Relaxed crystal structures

Mg14ZnMnO16 (P4/mmm), relaxed in r2SCAN+U:
{"group": "P4/mmm", "cell": {"a": 8.456, "c": 4.228}, "sites": [["Mg", "2e", 0, 0.5, 0.5], ["Mg", "4k", 0.2488, 0.2488, 0.5], ["Mg", "4l", 0.2497, 0, 0], ["Mg", "4n", 0.2477, 0.5, 0], ["Zn", "1b", 0, 0, 0.5], ["Mn", "1d", 0.5, 0.5, 0.5], ["O", "1a", 0, 0, 0], ["O", "1c", 0.5, 0.5, 0], ["O", "2f", 0, 0.5, 0], ["O", "4j", 0.2499, 0.2499, 0], ["O", "4m", 0.2519, 0, 0.5], ["O", "4o", 0.2427, 0.5, 0.5]]}

Zn2Mn3O8 (P63mc), relaxed in r2SCAN+U:
{"group": "P6_3mc", "cell": {"a": 5.756, "c": 9.234}, "sites": [["Zn", "2b", "1/3", "2/3", 0], ["Zn", "2b", "1/3", "2/3", 0.3861], ["Mn", "6c", 0.1636, 0.8364, 0.6742], ["O", "2a", 0, 0, 0.0688], ["O", "2b", "1/3", "2/3", 0.7821], ["O", "6c", 0.158, 0.842, 0.2768], ["O", "6c", 0.482, 0.518, 0.5561]]}

ZnMn11O16 (C222), relaxed in r2SCAN+U:
{"group": "C222", "cell": {"a": 8.116, "b": 9.427, "c": 8.193}, "sites": [["Zn", "2a", 0, 0, 0], ["Mn", "2c", 0.5, 0, 0.5], ["Mn", "4k", 0.25, 0.25, 0.7502], ["Mn", "8l", 0.1239, 0.1241, 0.3731], ["Mn", "8l", 0.1264, 0.3757, 0.1234], ["O", "8l", 0.1107, 0.3832, 0.8884], ["O", "8l", 0.1123, 0.117, 0.6097], ["O", "8l", 0.1355, 0.1291, 0.1356], ["O", "8l", 0.1393, 0.3669, 0.359]]}

Mg6ZnMnO8 (P4/mmm), relaxed in r2SCAN+U:
{"group": "P4/mmm", "cell": {"a": 4.256, "c": 8.495}, "sites": [["Mg", "1a", 0, 0, 0], ["Mg", "1b", 0, 0, 0.5], ["Mg", "4i", 0, 0.5, 0.247], ["Zn", "1c", 0.5, 0.5, 0], ["Mn", "1d", 0.5, 0.5, 0.5], ["O", "2e", 0, 0.5, 0.5], ["O", "2f", 0, 0.5, 0], ["O", "2g", 0, 0, 0.2499], ["O", "2h", 0.5, 0.5, 0.2441]]}
